Relaxed crystal structures

Lu2MnMo2O12 (Pbcn), relaxed in r2SCAN:
{"group": "Pbcn", "cell": {"a": 13.652, "b": 9.742, "c": 9.766}, "sites": [["Lu", "8d", 0.1116, 0.2421, 0.0289], ["Mn", "4c", 0, 0.9826, 0.25], ["Mo", "8d", 0.1463, 0.4013, 0.3768], ["O", "8d", 0.0362, 0.3243, 0.4305], ["O", "8d", 0.0483, 0.1116, 0.8703], ["O", "8d", 0.0852, 0.078, 0.181], ["O", "8d", 0.1371, 0.4192, 0.8967], ["O", "8d", 0.1655, 0.3628, 0.2023], ["O", "8d", 0.2444, 0.3379, 0.4757]]}

Mn2CrMo2O12 (Pbcn), relaxed in r2SCAN:
{"group": "Pbcn", "cell": {"a": 13.109, "b": 9.034, "c": 8.873}, "sites": [["Mn", "8d", 0.1118, 0.242, 0.0265], ["Cr", "4c", 0, 0.9939, 0.25], ["Mo", "8d", 0.1476, 0.4201, 0.364], ["O", "8d", 0.0369, 0.3345, 0.4277], ["O", "8d", 0.0454, 0.1079, 0.8855], ["O", "8d", 0.0929, 0.1, 0.1845], ["O", "8d", 0.1327, 0.3818, 0.8748], ["O", "8d", 0.1696, 0.3739, 0.1704], ["O", "8d", 0.2499, 0.3608, 0.4731]]}

Mo3Sb2O12 (Pbcn), relaxed in r2SCAN:
{"group": "Pbcn", "cell": {"a": 14.323, "b": 9.194, "c": 9.199}, "sites": [["Sb", "8d", 0.0898, 0.2625, 0.5912], ["Mo", "4c", 0, 0.1143, 0.25], ["Mo", "8d", 0.2087, 0.5838, 0.4416], ["O", "8d", 0.0669, 1.004, 0.1371], ["O", "8d", 0.1295, 0.4739, 0.549], ["O", "8d", 0.0733, 0.2277, 0.3629], ["O", "8d", 0.1406, 0.6853, 0.3189], ["O", "8d", 0.2792, 0.4737, 0.3453], ["O", "8d", 0.2784, 0.704, 0.5579]]}

Y2Mo3O12 (Pbcn), relaxed in r2SCAN:
{"group": "Pbcn", "cell": {"a": 13.486, "b": 9.317, "c": 9.224}, "sites": [["Y", "8d", 0.0978, 0.2525, 0.6088], ["Mo", "4c", 0, 0.0981, 0.25], ["Mo", "8d", 0.1645, 0.615, 0.4652], ["O", "8d", 0.0812, 0.9851, 0.1538], ["O", "8d", 0.1018, 0.4887, 0.5754], ["O", "8d", 0.0618, 0.2087, 0.3772], ["O", "8d", 0.0752, 0.7192, 0.3564], ["O", "8d", 0.2382, 0.5252, 0.3471], ["O", "8d", 0.2409, 0.7282, 0.5732]]}

Hf2Mo2SiO12 (Pbcn), relaxed in r2SCAN:
{"group": "Pbcn", "cell": {"a": 13.374, "b": 9.403, "c": 9.405}, "sites": [["Hf", "8d", 0.1087, 0.2225, 0.0264], ["Si", "4c", 0, 0.9787, 0.25], ["Mo", "8d", 0.1448, 0.4013, 0.38], ["O", "8d", 0.0288, 0.3298, 0.4344], ["O", "8d", 0.0573, 0.1211, 0.864], ["O", "8d", 0.0811, 0.0799, 0.171], ["O", "8d", 0.1408, 0.4134, 0.901], ["O", "8d", 0.164, 0.3624, 0.1998], ["O", "8d", 0.2424, 0.3299, 0.4864]]}
